Relaxed structures: amorphous Ga19As10S71

A learned potential made each cell by melting and quenching, and DFT then relaxed it at 0 K.

A cell of the glass, with its volume free (As10Ga18S69), relaxed in r2SCAN+rVV10:
97
Lattice="13.3364 0 0 0 13.3364 0 0 0 13.3364" pbc="T T T"
Ga 4.448 7.298 0.042
S 11.985 0.342 0.319
S 6.479 3.303 0.415
S 3.316 12.72 0.379
S 11.973 9.773 0.504
Ga 12.541 2.867 0.622
S 8.414 9.046 0.645
Ga 4.058 10.69 0.63
S 11.513 6.435 0.687
S 8.594 11.096 0.651
S 2.182 7.304 0.875
S 4.615 3.234 1.126
S 1.293 2.601 1.437
S 9.502 4.038 1.413
S 2.024 9.724 1.529
S 6.498 0.081 1.656
S 9.778 6.073 1.696
S 5.815 6.763 1.751
S 13.064 12.894 1.946
S 5.563 9.96 2.148
S 11.118 3.209 2.338
S 2.196 5.949 2.327
Ga 4.441 5.168 2.498
As 7.468 11.675 2.587
S 9.574 0.012 3.049
As 0.405 1.576 3.22
S 2.077 10.269 3.438
S 3.653 1.974 3.62
S 11.756 9.999 3.637
Ga 5.642 0.678 3.69
Ga 11.449 12.277 3.656
S 2.287 0.55 4.035
Ga 4.337 10.47 3.999
S 7.884 5.404 4.429
S 8.754 8.876 4.635
S 6.951 2.153 4.757
S 4.534 4.694 4.76
S 11.613 6.137 4.792
Ga 8.826 1 4.985
S 5.205 12.233 5.012
Ga 9.519 6.758 5.269
As 6.056 6.217 5.379
S 2.504 7.751 5.387
S 12.423 13.323 5.383
S 4.351 8.613 5.566
S 11.99 9.56 5.599
S 10.262 2.804 5.786
S 0.68 3.435 5.78
Ga 12.055 4.451 6.189
As 9.665 9.624 6.501
Ga 12.98 11.511 6.574
S 8.785 12.762 6.663
S 1.761 10.933 6.755
S 8.927 3.775 7.001
S 2.421 6.563 7.047
S 6.713 9.657 7.264
S 2.987 1.163 7.456
S 9.641 7.512 7.543
S 6.297 5.872 7.582
Ga 1.149 2.543 7.797
As 10.372 0.268 8.053
S 4.886 12.01 8.115
Ga 7.431 7.74 8.303
S 11.499 11.58 8.318
Ga 2.581 12.357 8.27
S 6.578 1.562 8.545
S 11.82 4.865 8.453
S 5.073 10.036 8.507
S 2.508 7.772 8.744
As 10.128 3.495 8.946
S 3.847 4.273 8.886
S 12.625 8.724 9.028
S 13.033 1.38 9.125
Ga 4.418 2.006 9.086
As 7.239 12.859 9.15
S 1.877 4.122 9.337
S 0.747 7.51 9.729
S 9.288 0.241 10.041
S 8.781 5.067 10
S 2.192 11.853 10.4
S 7.416 8.166 10.534
As 12.311 10.516 10.502
S 7.243 3.964 10.721
Ga 6.005 9.893 10.755
S 10.153 10.277 10.878
As 0.623 1.976 11.075
S 4.112 1.77 11.281
S 6.218 12.104 11.331
Ga 3.869 12.907 11.522
S 12.333 3.394 11.815
S 4.648 5.627 11.893
S 13.087 13.194 12.033
S 10.986 6.757 12.07
S 4.218 9.253 12.159
S 13.285 9.445 12.393
As 6.741 5.331 12.559
Ga 10.216 8.83 12.606

A cell of the glass, with its volume free (As10Ga20S73), relaxed in r2SCAN+rVV10:
103
Lattice="13.6438 0 0 0 13.6438 0 0 0 13.6438" pbc="T T T"
Ga 8.893 3.812 0.043
S 8.492 12.957 0.139
S 10.607 2.454 0.213
S 6.927 2.573 0.276
S 7.285 9.798 0.339
S 3.931 11.112 0.309
S 0.54 10.9 0.448
S 3.403 1.137 0.467
Ga 5.007 13.162 0.731
As 3.79 6.539 0.869
S 2.068 8.12 0.944
S 0.285 7.2 1.24
S 13.529 1.058 1.4
As 0.102 3.508 1.459
Ga 3.549 3.266 1.62
S 6.88 6.183 1.612
Ga 7.864 0.936 1.679
S 10.168 9.394 1.675
Ga 1.929 0.263 2.053
S 1.428 11.596 2.102
S 8.416 4.982 2.181
S 11.904 10.026 2.446
S 6.159 13.384 2.694
S 12.053 3.958 2.811
S 11.573 12.042 2.856
S 9.566 1.583 3.04
S 1.733 3.575 2.953
S 5.234 3.357 3.066
S 9.908 6.199 3.066
As 8.916 8.268 3.287
S 5.246 9.27 3.392
S 4.7 7.262 3.849
S 3.798 10.528 3.883
Ga 4.781 1.348 3.964
S 2.814 0.269 4.103
S 2.792 7.123 4.336
S 12.268 12.266 4.747
S 8.665 1.085 4.868
Ga 12.874 3.897 4.93
S 10.258 8.746 5.021
S 0.168 5.839 5.524
S 0.154 1.924 5.581
S 6.883 11.647 5.635
As 6.671 3.369 5.894
S 7.351 6.883 5.961
Ga 4.637 11.057 6.023
S 10.677 12.138 6.031
S 5.655 1.409 6.075
S 1.189 10.02 6.137
S 10.004 0.439 6.283
As 9.631 7.021 6.408
Ga 2.63 8.249 6.4
S 11.002 3.81 6.494
S 3.188 3.404 6.625
S 4.742 4.758 6.59
Ga 12.044 1.789 6.903
S 7.837 10.475 6.904
Ga 1.51 4.885 7.008
S 3.475 12.759 7.05
S 4.621 9.101 7.121
S 13.271 9.581 7.329
As 6.991 8.04 7.839
S 7.626 3.456 7.93
S 2.351 6.759 8.129
S 9.247 8.086 8.374
Ga 11.833 4.678 8.48
Ga 5.863 4.621 8.687
S 6.544 12.894 8.731
S 12.023 6.917 8.781
S 8.03 11.593 8.762
S 3.104 11.896 8.815
S 0.384 4.07 8.904
S 12.095 1.027 9.004
S 0.562 9.599 9.268
S 6.156 6.788 9.451
Ga 0.503 7.188 9.489
As 0.519 1.812 9.564
S 10.518 4.003 10.155
As 4.898 12.181 10.254
S 4.718 3.925 10.522
S 5.373 10.032 10.513
S 5.022 1.895 10.602
S 8.805 1.23 10.673
S 13.103 10.398 10.87
As 10.213 6.035 11.034
S 1.285 6.823 11.503
S 0.103 2.483 11.656
Ga 6.929 1.55 11.793
S 11.899 9.062 11.788
S 1.741 13.139 11.776
S 8.138 5.069 11.928
Ga 10.066 0.764 12.442
As 2.06 11.054 12.358
S 11.682 12.874 12.434
S 4.898 7.423 12.645
S 8.339 8.679 12.589
Ga 13.501 0.494 12.736
Ga 13.101 7.256 12.716
S 6.697 12.976 12.718
Ga 5.401 9.78 12.768
S 11.296 5.886 13.006
Ga 7.173 6.827 13.055
S 3.225 4.683 13.493

A cell of the glass, with its volume free (As10Ga18S69), relaxed in r2SCAN+rVV10:
97
Lattice="13.5812 0 0 0 13.5812 0 0 0 13.5812" pbc="T T T"
S 12.756 9.264 0.076
S 12.738 5.157 0.243
Ga 2.128 0.344 0.548
As 5.21 5.396 0.546
S 2.846 10.778 0.511
Ga 9.259 11.835 0.706
S 0.226 1.558 1.06
S 9.659 9.665 1.085
S 2.87 7.448 1.464
Ga 0.021 3.756 1.711
S 9.712 5.783 1.959
S 3.871 9.014 2.174
S 12.758 12.056 2.219
S 6.893 1.263 2.428
As 1.246 11.35 2.408
S 6.436 5.764 2.54
S 2.013 4.266 2.589
S 8.085 4.617 2.619
S 2.616 13.022 2.647
S 5.043 2.051 2.84
S 9.502 12.524 2.944
S 12.974 7.138 3.099
Ga 1.668 6.386 3.224
Ga 9.365 10.198 3.204
S 12.066 3.3 3.485
Ga 11.412 5.461 3.55
S 7.337 9.407 3.802
Ga 7.737 13.49 4.064
As 4.593 8.046 4.342
S 1.12 10.244 4.299
Ga 12.606 11.268 4.374
S 4.398 1.658 4.731
S 10.916 9.851 4.91
S 9.164 1.497 5.081
S 2.774 7.116 5.091
Ga 12.226 7.939 5.119
As 13.57 2.882 5.364
S 6.278 12.453 5.398
S 12.446 13.254 5.507
S 10.777 6.189 5.685
As 6.939 10.294 5.805
S 4.632 3.334 5.905
S 0.758 4.915 5.904
S 4.743 9.547 5.97
S 7.634 4.459 6.484
S 2.489 12.869 6.495
S 0.136 8.479 6.662
S 9.026 1.102 7.027
S 12.037 2.845 6.994
Ga 12.376 5.073 7.038
S 6.294 3.026 7.074
As 9.56 12.451 7.143
S 11.831 12.886 7.393
S 2.134 0.938 7.662
S 7.101 6.094 7.669
S 1.768 11.448 7.762
S 10.284 9.068 8.181
Ga 12.332 8.293 8.425
S 2.511 7.495 8.476
S 4.37 4.984 9.131
S 12.502 6.043 9.138
S 8.531 6.417 9.067
S 3.1 11.663 9.302
S 9.098 12.474 9.308
S 5.241 0.292 9.526
S 9.706 3.446 9.642
S 4.14 6.952 9.61
As 2.981 0.336 9.728
Ga 1.171 6.167 9.73
S 2.629 4.044 9.824
Ga 9.983 10.457 9.896
S 0.017 9.602 9.968
S 5.875 2.05 10.354
S 12.267 11.119 10.434
As 8.392 4.889 10.798
S 12.347 2.121 11.034
As 10.093 1.848 11.215
S 8.795 9.688 11.622
As 7.039 11.094 11.738
S 2.69 3.755 11.863
S 9.887 6.196 11.867
S 1.375 6.561 11.902
Ga 0.421 8.507 12.037
Ga 4.575 2.452 12.223
S 5.273 8.358 12.302
S 0.844 12.723 12.485
S 6.343 6.646 12.554
S 2.611 9.658 12.557
Ga 12.795 0.796 12.742
Ga 12.582 11.294 12.799
S 10.974 12.859 12.972
S 4.105 0.473 13.155
S 7.526 12.745 13.195
S 9.617 2.706 13.28
Ga 10.583 4.73 13.436
S 6.043 9.877 13.42
S 6.153 3.496 13.539

A cell of the glass, with its volume free (As10Ga20S73), relaxed in r2SCAN+rVV10:
103
Lattice="13.8578 0 0 0 13.8578 0 0 0 13.8578" pbc="T T T"
S 8.204 5.804 0.049
S 11.622 2.183 0.067
Ga 9.197 9.549 0.306
S 5.458 0.002 0.438
S 2.764 3.269 0.382
S 10.47 13.128 0.468
S 7.906 2.616 0.717
S 11.342 4.043 0.696
Ga 13.054 9.577 0.814
S 13.644 6.308 1.099
As 7.445 0.451 1.278
Ga 5.123 9.099 1.325
S 3.693 10.919 1.334
S 11.041 0.828 1.624
S 13.055 4.583 1.912
S 12.991 11.473 1.996
S 2.501 0.39 2.241
S 3.406 7.713 2.234
S 12.644 7.764 2.205
Ga 4.369 13.008 2.282
S 9.5 10.074 2.575
S 8.35 11.789 2.626
Ga 8.507 2.982 2.834
S 5.594 4.572 2.767
As 2.298 9.718 2.809
S 6.49 8.919 3.163
Ga 11.519 11 3.61
S 7.371 4.879 3.73
S 13.519 1.707 3.77
S 10.454 3.354 4.01
Ga 1.366 0.159 4.132
S 7.578 1.423 4.213
S 2.259 4.715 4.151
Ga 6.829 11.057 4.162
S 10.488 5.396 4.34
Ga 4.626 8.161 4.263
S 5.188 12.585 4.317
Ga 4.528 4.845 4.74
S 0.681 11.945 4.704
S 10.832 12.821 4.79
S 3.213 9.819 4.852
As 13.694 8.666 4.951
S 11.566 9.194 5.033
S 13.265 2.674 5.544
As 7.439 3.231 5.587
S 13.476 6.543 5.616
S 2.791 1.247 5.696
Ga 1.581 3.232 5.814
As 1.882 6.316 5.9
S 4.995 6.712 5.881
S 5.327 3.272 6.187
S 7.678 10.399 6.151
S 10.406 5.779 6.343
As 10.863 11.979 6.835
S 5.978 -0.001 6.93
S 8.46 6.233 6.873
Ga 0.767 11.792 6.912
S 0.058 9.539 7.306
Ga 7.541 12.221 7.402
S 1.901 4.732 7.483
S 12.878 13.181 7.66
S 9.443 13.432 7.767
As 2.11 0.677 7.857
S 2.674 12.403 7.964
S 1.435 8.328 8.304
S 3.297 9.184 8.518
Ga 8.28 5.079 8.828
As 5.777 0.835 8.923
S 3.721 1.663 9.096
S 9.956 3.624 9.199
S 6.304 3.867 9.203
S 7.028 11.588 9.684
S 9.776 9.627 9.981
Ga 12.961 12.885 9.961
S 7.782 6.809 10.339
S 13.511 10.686 10.394
S 5.723 12.899 10.361
S 0.756 0.611 10.461
S 11.635 6.448 10.524
S 3.619 9.401 10.543
S 2.003 4 10.736
S 12.667 3.173 10.795
S 11.031 13.075 11.011
As 10.776 4.46 11.119
Ga 9.823 7.679 11.08
Ga 11.232 10.835 11.138
S 6.881 3.509 11.199
S 3.178 11.259 11.256
S 5.309 2.522 12.012
As 0.288 4.245 12.075
Ga 6.763 5.795 12.134
Ga 1.11 10.874 12.175
S 1.533 0.376 12.315
Ga 3.7 4.17 12.252
S 4.599 6.178 12.486
S 6.116 8.837 13.18
S 11.267 9.746 13.167
S 8.722 13.5 13.347
S 7.322 10.517 13.378
S 0.561 12.849 13.389
S 9.553 7.313 13.486
S 1.03 9.084 13.486
S 1.002 2.529 13.762

A cell of the glass, with its volume free (As10Ga18S69), relaxed in r2SCAN+rVV10:
97
Lattice="13.517 0 0 0 13.517 0 0 0 13.517" pbc="T T T"
S 3.569 13.037 0.14
S 12.419 9.876 0.34
Ga 0.575 8.347 0.434
S 1.73 0.675 0.467
S 9.348 4.719 0.526
S 5.354 0.275 0.577
S 3.905 6.385 0.82
As 5.813 4.971 1.162
S 9.396 10.444 1.304
S 0.694 12.786 1.494
S 10.105 1.567 1.67
S 0.755 4.274 1.763
S 4.749 3.154 1.891
S 6.997 8.311 2.209
S 8.165 1.271 2.27
Ga 2.42 5.773 2.49
S 1.403 7.909 2.61
S 8.034 10.157 2.723
S 5.591 13.181 2.671
S 11.354 7.694 2.87
S 3.813 12.534 3.218
S 11.173 1.174 3.361
S 0.504 3.074 3.351
S 4.768 9.829 3.799
S 10.479 6.215 3.937
S 5.956 8.031 3.869
S 13.097 10.402 3.88
As 2.663 0.951 3.982
Ga 4.716 3.684 4.084
As 13.202 8.17 4.156
Ga 8.237 2.249 4.342
S 7 4.227 4.533
S 3.398 5.474 4.461
S 10.49 2.525 4.751
S 0.103 4.426 4.848
S 3.226 9.485 5.078
Ga 1.277 11.107 5.144
S 9.113 7.257 5.182
S 4.109 1.885 5.356
S 1.439 13.346 5.482
As 6.559 11.21 5.893
S 7.216 0.997 6
S 8.265 12.826 6.13
S 0.336 3.422 6.546
Ga 7.166 5.047 6.694
S 9.119 6.211 6.923
S 1.879 7.037 6.923
S 7.253 9.495 7.013
S 4.892 12.201 6.973
S 5.282 6.202 7.23
Ga 3.591 10.37 7.267
S 11.799 8.537 7.358
S 1.303 10.638 7.41
Ga 1.487 5.069 7.834
Ga 0.464 8.474 7.867
S 10.344 3.433 8.06
S 6.76 3.429 8.339
S 10.221 0.116 8.363
S 11.43 1.749 8.501
S 3.265 3.661 8.475
S 4.363 8.95 8.803
As 5.057 5.043 9.115
As 6.346 9.994 9.273
S 6.602 0.104 9.43
As 11.339 8.224 9.548
Ga 8.655 3.52 9.618
S 0.178 4.882 9.702
S 0.957 1.211 9.76
S 10.398 10.166 9.945
S 0.215 8.636 10.174
Ga 1.77 3.211 10.31
S 7.255 8.322 10.412
S 2.284 11.835 10.383
S 7.765 12.365 10.53
Ga 9.691 0.093 10.619
S 5.27 1.065 10.691
S 9.495 5.372 10.704
S 3.308 6.612 10.732
Ga 12.606 1.395 10.968
Ga 1.039 6.611 10.962
As 3.122 9.865 11.11
Ga 4.117 12.749 11.278
S 8.75 2.087 11.382
Ga 8.992 9.392 11.601
S 11.557 13.079 11.696
S 5.115 10.752 11.773
S 12.401 3.154 12.335
Ga 10.26 3.676 12.263
S 2.526 3.248 12.387
Ga 3.736 5.109 12.356
S 5.922 4.422 12.513
As 8.487 6.276 12.644
S 10.099 7.807 12.806
S 0.312 6.339 13.064
S 8.427 11.089 13.119
As 0.371 11.382 13.144
S 2.194 9.972 13.472

A cell of the glass, with its volume free (As10Ga20S73), relaxed in r2SCAN+rVV10:
103
Lattice="13.5976 0 0 0 13.5976 0 0 0 13.5976" pbc="T T T"
S 8.916 0.281 0.09
S 6.446 4.811 0.075
S 12.034 12.625 0.246
As 13.549 6.344 0.503
Ga 13.123 1.035 0.625
S 11.446 7.201 0.823
S 9.423 10.679 0.803
S 11.523 2.604 0.991
S 2.895 12.987 1.1
S 5.765 1.277 1.234
S 3.263 3.12 1.23
S 8.615 3.331 1.714
S 3.516 6.625 1.705
S 1.163 9.988 1.667
As 8.405 8.939 1.853
As 6.522 4.138 2.234
S 0.034 4.955 2.18
Ga 2.837 1.287 2.405
Ga 2.3 4.749 2.392
S 6.736 -0.001 2.516
S 0.514 1.18 2.837
Ga 8.695 1.343 2.82
S 0.967 8.279 2.774
S 6.816 10.258 2.896
Ga 2.11 11.698 2.892
Ga 11.259 7.386 3.129
S 10.214 13.264 3.162
S 7.092 6.114 3.286
Ga 4.968 6.798 3.454
S 9.704 8.939 3.663
S 0.417 12.971 3.834
S 10.757 5.315 4.073
S 13.073 8.375 4.149
S 3.748 11.402 4.367
S 3.792 1.429 4.529
Ga 6.009 0.787 4.669
S 2.249 4.564 4.681
S 4.819 8.673 4.742
S 6.708 9.375 4.731
S 7.792 2.344 4.848
S 10.596 12.996 5.116
S 3.724 5.814 5.273
S 9.868 5.906 5.75
S 12.884 2.945 5.946
S 9.003 11.829 5.888
Ga 3.72 13.032 5.949
As 5.718 4.658 5.996
S 1.886 9.031 6.275
S 9.089 2.019 6.499
S 12.986 4.947 6.471
S 5.923 13.155 6.483
S 10.594 8.95 6.91
S 6.303 6.476 7.125
S 11.239 5.4 7.341
As 0.323 10.071 7.429
S 12.661 13.585 7.461
S 4.447 3.623 7.597
S 8.995 12.417 7.834
S 2.424 13.158 7.832
S 12.242 8.359 7.91
S 5.042 9.989 7.875
As 12.424 2.239 8.088
S 8.485 3.102 8.076
S 9.022 8.632 8.147
Ga 3.046 8.967 8.246
Ga 4.934 5.68 8.765
S 2.895 6.722 8.858
S 0.749 2.655 9.101
Ga 8.229 10.606 9.052
S 12.177 12.522 9.099
S 7.543 1.767 9.348
S 1.318 9.927 9.418
As 4.066 13.375 9.409
Ga 5.586 2.892 9.581
S 6.067 10.165 9.654
S 3.725 1.828 10.334
S 0.147 12.814 10.388
S 6.054 4.914 10.504
S 13.271 6.014 10.726
Ga 13.52 1.555 10.935
S 11.281 1.755 10.924
Ga 1.957 6.403 10.937
S 9.144 11.414 11.037
S 3.097 12.247 11.145
S 6.314 0.143 11.665
S 9.545 4.707 11.754
S 8.93 7.851 11.782
S 12.262 9.717 11.94
S 1.799 8.454 12.073
S 2.807 4.803 12.21
S 5.08 7.831 12.167
S 13.182 4.761 12.345
Ga 10.027 9.748 12.419
Ga 11.161 3.335 12.516
As 13.432 11.435 12.685
S 1.158 1.529 12.762
Ga 7.733 12.09 12.769
S 3.579 8.959 12.867
Ga 4.578 12.641 12.87
As 7.331 1.704 13.078
Ga 4.487 5.843 13.235
As 9.157 6.235 13.295
S 5.945 11.006 13.578
